Relaxed structures from a DFT study of a Si dangling bond (backed by three Si, a centre of the Pb family) near the interface of SiO2 on Si(111) (model 2)

They can include metastable forms and reference structures, such as a clean host or a free molecule. Learned potentials proposed many of the starting structures, and made any amorphous part.

A periodic cell (H3O84Si183, charge +1), relaxed in HSE06:
270
Lattice="11.5491 0 0 0 13.3358 0 0.6041 -0.0856 30.1759" pbc="T T T"
Si 2.175 3.25 0.808
Si 4.111 13.331 0.759
Si 0.045 0.012 0.874
Si 9.828 3.319 0.942
Si 4.005 6.661 0.851
Si 0.192 6.859 0.917
Si 5.972 9.889 0.859
Si 6.018 3.297 1.002
Si 7.864 6.613 1.027
Si 2.003 9.967 0.996
Si 9.941 9.929 1.082
Si 7.827 0.008 1.159
Si 2.069 5.526 1.542
Si 2.086 12.264 1.49
Si 9.858 5.572 1.649
Si 4 8.873 1.644
Si 0.215 2.215 1.659
Si 4.074 2.176 1.682
Si 5.911 5.53 1.717
Si 7.916 8.855 1.712
Si 5.911 12.126 1.703
Si 9.777 12.177 1.776
Si 7.925 2.242 1.855
Si 0.219 8.887 2.085
Si 2.101 12.229 3.92
Si 0.201 2.205 4.028
Si 4.041 2.183 4.04
Si 2.095 5.523 3.952
Si 9.834 5.548 4.025
Si 4.025 8.876 4.019
Si 5.931 5.542 4.063
Si 7.894 8.877 4.069
Si 5.922 12.168 4.056
Si 9.799 12.196 4.11
Si 7.893 2.222 4.167
Si 0.198 8.868 4.347
Si 2.111 1.077 4.814
Si 5.951 1.067 4.841
Si 0.192 4.424 4.815
Si 4.006 4.416 4.809
Si 7.885 4.466 4.848
Si 5.947 7.771 4.826
Si 3.983 11.096 4.81
Si 9.831 1.094 4.861
Si 2.152 7.712 4.865
Si 9.779 7.737 4.906
Si 0.209 11.146 4.874
Si 7.862 11.09 4.854
Si 2.114 1.073 7.182
Si 5.952 1.073 7.193
Si 9.823 1.087 7.21
Si 0.196 4.418 7.176
Si 4.023 4.421 7.176
Si 7.885 4.448 7.2
Si 2.138 7.734 7.208
Si 9.79 7.744 7.244
Si 5.951 7.769 7.188
Si 0.202 11.126 7.215
Si 4.015 11.097 7.172
Si 7.877 11.091 7.198
Si 5.955 3.307 7.948
Si 0.192 -0.009 8.015
Si 2.111 3.294 7.965
Si 9.809 3.316 7.961
Si 0.193 6.636 7.967
Si 4.046 6.636 7.991
Si 7.856 6.655 8.01
Si 2.11 9.975 7.961
Si 5.944 9.994 7.964
Si 9.814 9.991 7.963
Si 4.032 13.306 7.994
Si 7.881 13.311 7.976
Si 2.118 3.285 10.324
Si 5.964 3.304 10.309
Si 9.815 3.305 10.315
Si 11.745 6.641 10.318
Si 4.033 6.656 10.339
Si 2.116 9.989 10.307
Si 5.963 9.994 10.32
Si 9.819 9.99 10.316
Si 7.88 13.302 10.332
Si 11.736 -0.024 10.361
Si 7.863 6.655 10.355
Si 4.043 13.303 10.36
Si 4.052 2.196 11.127
Si 7.888 2.188 11.096
Si 11.73 2.194 11.121
Si 2.117 5.506 11.087
Si 5.934 5.521 11.102
Si 9.803 5.533 11.066
Si 4.037 8.899 11.099
Si 7.889 8.891 11.104
Si 11.746 8.873 11.079
Si 2.111 12.197 11.13
Si 9.798 12.203 11.13
Si 5.966 12.196 11.165
Si 2.1 5.504 13.435
Si 5.914 5.536 13.445
Si 9.818 5.542 13.404
Si 4.043 8.933 13.447
Si 11.766 8.878 13.421
Si 4.066 2.193 13.497
Si 7.909 2.18 13.456
Si 11.73 2.184 13.473
Si 7.907 8.885 13.456
Si 2.108 12.203 13.485
Si 9.79 12.201 13.488
Si 5.978 12.166 13.551
Si 7.863 4.43 14.115
Si 2.152 7.737 14.142
Si 2.126 1.095 14.237
Si 11.705 4.405 14.206
Si 5.951 7.777 14.156
Si 9.845 7.76 14.173
Si 11.715 11.094 14.241
Si 6 1.078 14.289
Si 9.813 1.079 14.313
Si 4.014 4.409 14.298
Si 4.008 11.139 14.366
Si 7.915 11.064 14.37
Si 11.654 4.406 16.541
Si 7.862 4.491 16.458
Si 2.197 7.697 16.455
Si 9.919 7.725 16.5
Si 5.959 7.805 16.473
Si 2.139 1.1 16.582
Si 11.701 11.076 16.588
Si 6.074 0.978 16.701
Si 9.808 1.074 16.696
Si 3.915 4.416 16.73
Si 7.957 10.988 16.763
Si 3.989 11.18 16.769
Si 5.938 3.286 16.911
Si 7.906 6.731 17.176
Si 11.845 6.606 17.275
Si 2.038 9.884 17.265
Si 11.79 -0.023 17.371
Si 1.924 3.267 17.437
Si 9.68 3.353 17.365
Si 4.122 6.684 17.402
Si 5.917 9.98 17.365
Si 9.913 9.833 17.522
Si 4.056 0.155 17.563
Si 7.99 13.186 17.608
O 7.888 6.769 18.803
O 1.698 9.519 18.843
O 11.9 0.064 19.01
O 9.376 3.61 18.968
O 4.25 6.811 19.039
O 4.177 0.68 19.135
O 1.632 3.223 19.055
Si 0.552 6.662 19.601
Si 5.579 9.768 19.652
Si 10.172 9.112 19.817
O 4.001 9.822 19.978
O 2.139 11.729 19.974
Si 8.26 13.274 20.005
O 9.074 1.301 20.134
Si 7.602 7.595 20.145
O 10.987 7.732 20.065
Si 2.428 10.148 20.149
O 11.857 5.184 20.24
O 1.98 7.162 20.191
O 6.188 8.362 20.164
Si 1.183 12.977 20.325
Si 9.509 2.815 20.374
Si 0.825 3.649 20.4
O 8.682 8.778 20.355
Si 3.498 6.693 20.47
O 6.29 10.971 20.459
Si 3.815 0.692 20.731
O 11.078 2.76 20.73
O 9.134 12.117 20.736
O 10.861 10.227 20.764
O 6.884 0.08 20.86
O 2.204 0.768 20.853
O 3.55 5.136 20.883
O 7.592 6.45 21.258
O 4.402 12.644 21.323
H 1.94 9.64 21.424
Si 5.951 12.217 21.424
O 8.563 3.435 21.513
Si 10.44 11.586 21.534
O 11.658 12.639 21.462
O 4.465 1.865 21.632
O 1.806 3.41 21.655
O 4.088 7.483 21.745
Si 2.834 4.521 22.2
O 1.868 5.668 22.846
Si 7.585 6.46 22.863
Si 7.926 3.453 23.008
O 5.077 9.496 23.022
O 6.236 11.877 22.961
Si 4.877 2.532 23.067
O 6.491 2.704 23.055
O 3.997 3.912 23.141
Si 4.823 7.902 23.119
O 10.235 11.299 23.095
O 8.923 7.229 23.299
O 7.618 4.969 23.434
O 6.234 7.167 23.355
O 11.039 4.556 23.663
Si 0.671 5.643 23.936
Si 5.899 10.596 23.879
O 9.045 2.864 24.034
O 11.445 7.074 24.133
O 7.324 9.967 24.281
O 4.496 1.697 24.393
O 3.93 7.544 24.422
Si 9.895 7.406 24.563
Si 10.689 11.577 24.626
O 11.581 2.247 24.715
Si 10.457 3.392 24.655
O 11.355 13.036 24.782
O 9.594 8.876 25.134
O 4.979 11.05 25.116
O 11.797 10.517 25.158
O 2.241 0.802 25.286
O 1.453 5.13 25.254
Si 0.626 0.937 25.438
Si 8.452 9.982 25.423
O 9.298 11.372 25.461
O 9.44 6.396 25.733
Si 3.691 1.378 25.767
Si 3.912 7.537 26.043
O 10.232 3.983 26.162
O 2.581 10.786 26.247
Si 4.159 10.537 26.418
O 2.415 7.188 26.537
O 4.391 8.96 26.613
Si 1.024 10.547 26.581
O 4.609 0.381 26.658
O 3.437 2.673 26.703
Si 1.588 5.814 26.707
O 4.909 6.444 26.68
Si 10.173 5.464 26.819
O 7.596 9.734 26.774
O 11.88 1.018 27.023
O 11.624 6.057 27.187
O 0.753 9.201 27.449
O 12.014 11.776 27.453
O 6.963 12.793 27.598
O 2.347 4.835 27.715
O 4.745 11.339 27.684
O 9.732 13.094 27.689
Si 5.338 12.841 27.813
Si 11.332 13.15 27.946
Si 3.41 3.652 27.978
Si 5.317 5.883 28.139
O 4.883 4.318 28.176
O 9.35 5.528 28.206
O 6.894 6.098 28.31
Si 7.874 9.597 28.359
Si 8.379 12.563 28.382
O 8.639 8.162 28.494
O 8.634 10.985 28.742
Si 8.315 6.601 28.894
H 9.848 3.767 29.018
Si 0.792 8.953 29.048
O 4.949 0.033 29.297
O 2.942 2.937 29.349
O 4.586 6.644 29.37
O 6.603 9.575 29.376
O 11.807 0.04 29.459
O 10.393 3.119 29.477
O 0.79 7.384 29.53
O 2.172 9.647 29.585
O 8.261 0.1 29.719
H 6.729 3.176 29.695
O 11.027 9.684 29.678

A periodic cell (H3O84Si183, net moment 1 μB), relaxed in HSE06:
270
Lattice="11.5491 0 0 0 13.3358 0 0.6041 -0.0856 30.1759" pbc="T T T"
Si 2.175 3.25 0.807
Si 4.109 13.331 0.756
Si 0.044 0.013 0.871
Si 9.828 3.32 0.942
Si 4.005 6.661 0.851
Si 0.192 6.86 0.914
Si 5.971 9.889 0.856
Si 6.018 3.296 1.001
Si 7.863 6.614 1.026
Si 2.003 9.967 0.994
Si 9.941 9.93 1.079
Si 7.827 0.009 1.157
Si 2.068 5.526 1.542
Si 2.085 12.264 1.49
Si 9.858 5.574 1.65
Si 3.999 8.873 1.644
Si 0.215 2.215 1.658
Si 4.072 2.175 1.682
Si 5.91 5.529 1.716
Si 7.915 8.856 1.71
Si 5.91 12.127 1.702
Si 9.777 12.177 1.774
Si 7.924 2.242 1.856
Si 0.218 8.888 2.084
Si 2.1 12.229 3.921
Si 0.201 2.205 4.028
Si 4.04 2.181 4.04
Si 2.094 5.522 3.954
Si 9.833 5.548 4.027
Si 4.025 8.876 4.019
Si 5.93 5.54 4.063
Si 7.892 8.877 4.067
Si 5.921 12.168 4.056
Si 9.799 12.196 4.11
Si 7.892 2.222 4.168
Si 0.197 8.867 4.346
Si 2.11 1.076 4.816
Si 5.95 1.066 4.844
Si 0.192 4.423 4.819
Si 4.005 4.415 4.811
Si 5.947 7.769 4.826
Si 3.982 11.096 4.812
Si 9.83 1.093 4.863
Si 7.885 4.465 4.852
Si 2.152 7.712 4.866
Si 9.777 7.737 4.907
Si 0.207 11.145 4.876
Si 7.861 11.09 4.856
Si 2.114 1.072 7.184
Si 5.951 1.072 7.196
Si 9.822 1.086 7.213
Si 0.195 4.416 7.18
Si 4.022 4.418 7.178
Si 7.884 4.446 7.204
Si 2.138 7.732 7.209
Si 9.787 7.742 7.245
Si 5.95 7.765 7.186
Si 0.2 11.125 7.218
Si 4.014 11.097 7.174
Si 7.876 11.091 7.199
Si 0.191 -0.01 8.019
Si 2.11 3.292 7.972
Si 5.954 3.305 7.954
Si 9.808 3.314 7.968
Si 0.191 6.637 7.966
Si 4.046 6.634 7.995
Si 7.854 6.653 8.016
Si 2.109 9.973 7.965
Si 5.943 9.989 7.963
Si 9.812 9.99 7.966
Si 4.031 13.305 8
Si 7.881 13.31 7.981
Si 2.119 3.282 10.331
Si 5.962 3.302 10.316
Si 9.811 3.303 10.322
Si 4.033 6.65 10.342
Si 11.743 6.638 10.314
Si 2.117 9.987 10.311
Si 5.962 9.99 10.317
Si 9.816 9.989 10.32
Si 7.877 13.304 10.337
Si 11.735 -0.025 10.366
Si 7.858 6.65 10.361
Si 4.045 13.305 10.366
Si 4.053 2.195 11.146
Si 7.885 2.187 11.112
Si 11.729 2.193 11.128
Si 2.111 5.506 11.088
Si 5.931 5.516 11.119
Si 9.804 5.533 11.07
Si 4.038 8.894 11.101
Si 7.887 8.886 11.107
Si 11.745 8.871 11.079
Si 2.112 12.197 11.134
Si 9.796 12.203 11.134
Si 5.965 12.188 11.165
Si 2.108 5.491 13.431
Si 9.804 5.531 13.404
Si 4.043 8.926 13.448
Si 11.764 8.874 13.421
Si 4.078 2.195 13.517
Si 7.895 2.183 13.471
Si 11.729 2.182 13.48
Si 5.907 5.518 13.462
Si 7.904 8.881 13.46
Si 2.109 12.204 13.49
Si 5.979 12.173 13.544
Si 9.787 12.203 13.494
Si 2.15 7.727 14.134
Si 2.13 1.097 14.24
Si 7.863 4.431 14.156
Si 11.704 4.409 14.2
Si 5.95 7.765 14.157
Si 9.844 7.751 14.167
Si 11.714 11.091 14.237
Si 6.001 1.06 14.321
Si 9.806 1.083 14.317
Si 3.999 4.409 14.337
Si 4.013 11.135 14.357
Si 7.91 11.062 14.367
Si 2.205 7.694 16.448
Si 11.662 4.399 16.535
Si 7.815 4.461 16.478
Si 9.915 7.721 16.495
Si 5.963 7.788 16.476
Si 2.146 1.11 16.587
Si 11.704 11.082 16.584
Si 6.074 1.046 16.701
Si 9.801 1.082 16.704
Si 3.969 4.388 16.74
Si 7.955 10.996 16.763
Si 3.993 11.184 16.759
Si 7.915 6.7 17.167
Si 2.044 9.884 17.247
Si 5.967 3.305 17.301
Si 11.848 6.604 17.257
Si 5.917 9.971 17.349
Si 11.791 -0.012 17.361
Si 1.952 3.29 17.429
Si 9.672 3.376 17.352
Si 4.119 6.657 17.391
Si 4.08 0.162 17.546
Si 9.913 9.833 17.505
Si 7.961 13.2 17.594
O 7.9 6.783 18.798
O 1.704 9.523 18.83
O 11.903 0.058 19.005
O 1.627 3.223 19.049
O 9.403 3.617 18.968
O 4.252 6.827 19.032
O 4.171 0.657 19.135
Si 0.552 6.661 19.584
Si 5.58 9.77 19.636
Si 10.174 9.115 19.8
Si 8.258 -0.058 19.985
O 4.004 9.823 19.98
O 2.14 11.727 19.984
O 9.079 1.3 20.137
Si 7.607 7.604 20.134
O 10.991 7.735 20.055
Si 2.43 10.144 20.139
O 11.856 5.188 20.239
O 1.977 7.161 20.187
O 6.193 8.371 20.168
Si 1.184 12.977 20.319
Si 9.516 2.815 20.365
Si 0.823 3.65 20.389
O 8.688 8.784 20.358
O 6.287 10.976 20.447
Si 3.498 6.698 20.454
Si 3.814 0.688 20.723
O 11.08 2.761 20.743
O 9.131 12.119 20.727
O 10.864 10.229 20.754
O 6.89 0.084 20.862
O 2.204 0.766 20.858
O 3.554 5.143 20.878
O 7.595 6.459 21.251
O 4.406 12.649 21.337
H 1.938 9.628 21.41
Si 5.955 12.22 21.414
O 8.569 3.436 21.509
Si 10.438 11.589 21.517
O 11.656 12.642 21.458
O 4.461 1.866 21.627
O 1.806 3.416 21.65
O 4.084 7.483 21.74
Si 2.835 4.524 22.188
O 1.871 5.67 22.846
Si 7.584 6.461 22.852
Si 7.925 3.455 22.994
O 5.074 9.493 23.023
O 6.247 11.871 22.953
Si 4.875 2.535 23.054
O 6.489 2.708 23.052
O 3.995 3.915 23.136
Si 4.822 7.899 23.108
O 10.235 11.299 23.084
O 8.92 7.231 23.3
O 7.62 4.971 23.427
O 6.232 7.165 23.352
O 11.036 4.557 23.662
Si 0.672 5.642 23.929
Si 5.902 10.595 23.869
O 9.039 2.867 24.033
O 11.444 7.072 24.135
O 7.323 9.961 24.281
O 4.496 1.703 24.389
O 3.931 7.541 24.416
Si 10.451 3.393 24.649
Si 9.894 7.405 24.559
Si 10.689 11.577 24.611
O 11.576 2.247 24.713
O 11.356 13.034 24.779
O 9.597 8.875 25.136
O 4.984 11.052 25.11
O 11.797 10.518 25.152
O 2.24 0.806 25.284
O 1.45 5.128 25.252
Si 0.624 0.938 25.432
Si 8.454 9.982 25.417
O 9.299 11.371 25.452
O 9.439 6.398 25.734
Si 3.692 1.382 25.759
Si 3.912 7.537 26.034
O 10.23 3.982 26.159
O 2.581 10.788 26.239
Si 4.16 10.539 26.407
O 2.415 7.187 26.532
O 4.388 8.961 26.607
Si 1.024 10.549 26.573
O 4.608 0.385 26.654
O 3.438 2.674 26.701
Si 1.586 5.814 26.702
O 4.908 6.447 26.679
Si 10.172 5.463 26.815
O 7.6 9.737 26.772
O 11.878 1.018 27.019
O 11.624 6.056 27.187
O 0.755 9.203 27.445
O 12.016 11.776 27.449
O 6.962 12.793 27.596
O 2.347 4.837 27.711
O 4.743 11.34 27.676
O 9.732 13.091 27.686
Si 5.336 12.842 27.808
Si 11.332 13.149 27.941
Si 3.41 3.653 27.974
Si 5.316 5.885 28.136
O 4.883 4.32 28.173
O 9.35 5.527 28.204
O 6.894 6.099 28.307
Si 7.874 9.597 28.357
Si 8.378 12.563 28.381
O 8.639 8.162 28.491
O 8.633 10.986 28.743
Si 8.316 6.6 28.893
H 9.851 3.777 29.02
Si 0.793 8.955 29.044
O 4.947 0.031 29.292
O 2.941 2.939 29.346
O 4.586 6.645 29.368
O 6.602 9.575 29.372
O 11.806 0.04 29.454
O 10.392 3.124 29.475
O 0.791 7.386 29.527
O 2.172 9.648 29.582
O 8.262 0.103 29.715
H 6.729 3.173 29.693
O 11.027 9.686 29.673

A periodic cell (H3O84Si183, charge -1), relaxed in HSE06:
270
Lattice="11.5491 0 0 0 13.3358 0 0.6041 -0.0856 30.1759" pbc="T T T"
Si 2.174 3.252 0.804
Si 4.005 6.662 0.849
Si 4.108 13.33 0.752
Si 0.043 0.014 0.867
Si 9.827 3.322 0.941
Si 0.192 6.861 0.911
Si 5.971 9.89 0.853
Si 6.017 3.296 1
Si 7.863 6.614 1.023
Si 2.002 9.968 0.992
Si 9.941 9.931 1.075
Si 7.826 0.01 1.154
Si 2.068 5.528 1.542
Si 2.083 12.264 1.49
Si 3.999 8.874 1.645
Si 0.214 2.216 1.657
Si 4.071 2.175 1.68
Si 5.91 5.53 1.716
Si 9.858 5.575 1.65
Si 7.915 8.856 1.71
Si 5.909 12.127 1.7
Si 9.776 12.178 1.773
Si 7.924 2.243 1.856
Si 0.217 8.889 2.082
Si 2.099 12.229 3.921
Si 0.2 2.205 4.027
Si 4.039 2.181 4.039
Si 2.093 5.523 3.954
Si 9.832 5.548 4.028
Si 4.024 8.876 4.02
Si 5.929 5.54 4.063
Si 7.892 8.877 4.067
Si 5.921 12.168 4.055
Si 9.798 12.196 4.109
Si 7.891 2.222 4.168
Si 0.196 8.868 4.345
Si 2.109 1.076 4.819
Si 5.949 1.066 4.846
Si 0.191 4.423 4.821
Si 4.005 4.415 4.813
Si 5.946 7.769 4.829
Si 3.982 11.096 4.814
Si 9.829 1.094 4.865
Si 7.884 4.465 4.854
Si 2.151 7.712 4.869
Si 9.776 7.737 4.91
Si 0.206 11.145 4.878
Si 7.861 11.09 4.858
Si 2.113 1.072 7.187
Si 5.95 1.072 7.198
Si 9.821 1.086 7.215
Si 0.194 4.416 7.183
Si 4.021 4.418 7.18
Si 7.883 4.446 7.207
Si 2.137 7.731 7.213
Si 9.786 7.742 7.248
Si 5.95 7.765 7.19
Si 0.2 11.124 7.22
Si 4.014 11.097 7.177
Si 7.875 11.091 7.202
Si 0.19 -0.01 8.023
Si 2.109 3.292 7.977
Si 5.954 3.305 7.958
Si 9.807 3.314 7.974
Si 0.189 6.636 7.974
Si 4.045 6.633 7.999
Si 7.853 6.652 8.022
Si 2.109 9.973 7.968
Si 5.942 9.989 7.968
Si 9.811 9.989 7.97
Si 4.03 13.305 8.005
Si 7.88 13.311 7.986
Si 7.876 -0.03 10.343
Si 2.12 3.282 10.336
Si 5.961 3.301 10.32
Si 9.809 3.303 10.328
Si 4.034 6.647 10.347
Si 11.74 6.634 10.323
Si 2.116 9.986 10.315
Si 5.961 9.992 10.323
Si 9.815 9.988 10.325
Si 4.045 -0.03 10.371
Si 11.734 -0.025 10.37
Si 7.856 6.647 10.368
Si 7.883 2.188 11.123
Si 11.728 2.194 11.134
Si 2.111 5.505 11.098
Si 5.93 5.513 11.129
Si 9.8 5.53 11.085
Si 4.038 8.891 11.104
Si 7.885 8.885 11.112
Si 11.744 8.868 11.082
Si 2.112 12.196 11.138
Si 9.794 12.203 11.139
Si 4.053 2.196 11.154
Si 5.965 12.189 11.175
Si 2.122 5.479 13.443
Si 9.788 5.519 13.422
Si 11.764 8.869 13.425
Si 4.085 2.2 13.523
Si 7.884 2.189 13.481
Si 11.727 2.182 13.487
Si 5.906 5.502 13.472
Si 4.045 8.922 13.452
Si 7.902 8.879 13.466
Si 2.11 12.206 13.494
Si 9.785 12.206 13.5
Si 5.979 12.19 13.556
Si 2.15 7.72 14.132
Si 2.134 1.102 14.242
Si 7.853 4.425 14.208
Si 11.706 4.412 14.2
Si 9.842 7.746 14.166
Si 5.949 7.754 14.156
Si 11.713 11.09 14.234
Si 9.8 1.088 14.322
Si 5.999 1.069 14.358
Si 4.004 4.403 14.378
Si 4.017 11.133 14.353
Si 7.906 11.063 14.368
Si 2.22 7.682 16.447
Si 7.7 4.392 16.53
Si 11.666 4.389 16.534
Si 9.903 7.706 16.494
Si 5.967 7.772 16.476
Si 2.152 1.118 16.588
Si 11.707 11.079 16.581
Si 9.797 1.089 16.711
Si 6.074 1.187 16.731
Si 4.084 4.318 16.779
Si 7.95 11.011 16.766
Si 4 11.195 16.753
Si 7.911 6.648 17.152
Si 11.85 6.6 17.24
Si 2.054 9.88 17.231
Si 11.793 -0.008 17.349
Si 9.647 3.396 17.333
Si 5.917 9.964 17.331
Si 1.989 3.313 17.417
Si 4.128 6.612 17.374
Si 4.11 0.184 17.522
Si 9.906 9.828 17.49
Si 7.924 13.228 17.572
Si 5.998 3.319 17.78
O 7.91 6.79 18.785
O 1.708 9.526 18.817
O 11.91 0.049 18.996
O 1.631 3.227 19.039
O 9.442 3.63 18.962
O 4.255 6.833 19.019
O 4.157 0.624 19.131
Si 0.553 6.66 19.567
Si 5.581 9.769 19.619
Si 10.175 9.115 19.785
Si 8.252 -0.046 19.958
O 10.997 7.739 20.046
O 4.006 9.82 19.979
O 2.14 11.72 19.999
O 9.084 1.304 20.135
Si 7.61 7.606 20.116
Si 2.431 10.137 20.13
O 11.861 5.191 20.237
O 1.979 7.159 20.177
O 6.197 8.375 20.163
Si 9.524 2.819 20.349
Si 1.185 12.975 20.313
Si 0.825 3.65 20.373
Si 3.501 6.697 20.434
O 8.694 8.782 20.357
O 6.284 10.976 20.436
Si 3.813 0.68 20.713
O 11.086 2.761 20.748
O 10.86 10.231 20.745
O 9.126 12.126 20.708
O 6.895 0.086 20.859
O 2.203 0.761 20.863
O 3.556 5.146 20.872
O 7.597 6.463 21.241
O 4.41 12.65 21.348
H 1.938 9.609 21.396
Si 5.96 12.222 21.401
O 8.583 3.44 21.504
Si 10.43 11.595 21.495
O 11.65 12.646 21.451
O 4.454 1.86 21.625
O 1.805 3.419 21.642
O 4.083 7.48 21.729
Si 2.836 4.524 22.174
O 1.873 5.669 22.845
Si 7.583 6.46 22.837
O 6.258 11.864 22.942
Si 4.874 2.536 23.039
O 6.489 2.71 23.046
Si 7.925 3.456 22.977
O 5.07 9.49 23.021
O 3.994 3.916 23.129
Si 4.821 7.894 23.092
O 10.229 11.305 23.07
O 6.233 7.164 23.346
O 8.917 7.23 23.297
O 7.621 4.972 23.417
O 11.032 4.559 23.659
Si 0.673 5.639 23.92
Si 5.902 10.593 23.856
O 9.032 2.869 24.031
O 11.444 7.069 24.135
O 7.319 9.953 24.28
O 4.499 1.71 24.385
O 3.932 7.536 24.407
Si 10.445 3.394 24.641
Si 9.892 7.403 24.552
Si 10.685 11.578 24.593
O 11.57 2.248 24.712
O 11.357 13.033 24.775
O 9.598 8.873 25.133
O 11.793 10.519 25.143
O 4.985 11.055 25.1
O 1.444 5.124 25.248
O 2.239 0.81 25.281
Si 0.622 0.939 25.424
Si 8.454 9.981 25.409
O 9.299 11.371 25.443
Si 3.693 1.387 25.749
O 9.437 6.401 25.733
Si 3.911 7.537 26.022
O 10.228 3.983 26.155
O 2.579 10.79 26.229
Si 4.159 10.54 26.393
O 2.414 7.186 26.523
O 4.607 0.388 26.649
O 4.383 8.962 26.595
Si 1.021 10.55 26.563
O 3.439 2.675 26.698
Si 1.584 5.814 26.694
O 4.908 6.452 26.676
Si 10.172 5.463 26.809
O 7.605 9.739 26.769
O 11.877 1.016 27.013
O 11.623 6.056 27.185
O 0.757 9.205 27.44
O 12.015 11.774 27.444
O 6.96 12.792 27.594
O 2.347 4.839 27.707
O 4.74 11.341 27.665
O 9.73 13.089 27.682
Si 5.333 12.842 27.8
Si 11.331 13.148 27.935
Si 3.409 3.656 27.97
Si 5.315 5.889 28.133
O 4.882 4.324 28.17
O 9.35 5.528 28.2
O 6.894 6.101 28.304
Si 7.875 9.598 28.353
Si 8.376 12.563 28.378
O 8.64 8.162 28.49
O 8.632 10.987 28.743
Si 8.316 6.6 28.891
H 9.855 3.79 29.02
Si 0.793 8.957 29.039
O 4.944 0.028 29.287
O 2.941 2.942 29.342
O 11.805 0.039 29.449
O 4.586 6.648 29.366
O 6.602 9.574 29.368
O 10.388 3.128 29.473
O 0.79 7.388 29.523
O 2.172 9.65 29.578
O 8.261 0.104 29.712
H 6.729 3.174 29.692
O 11.027 9.688 29.669
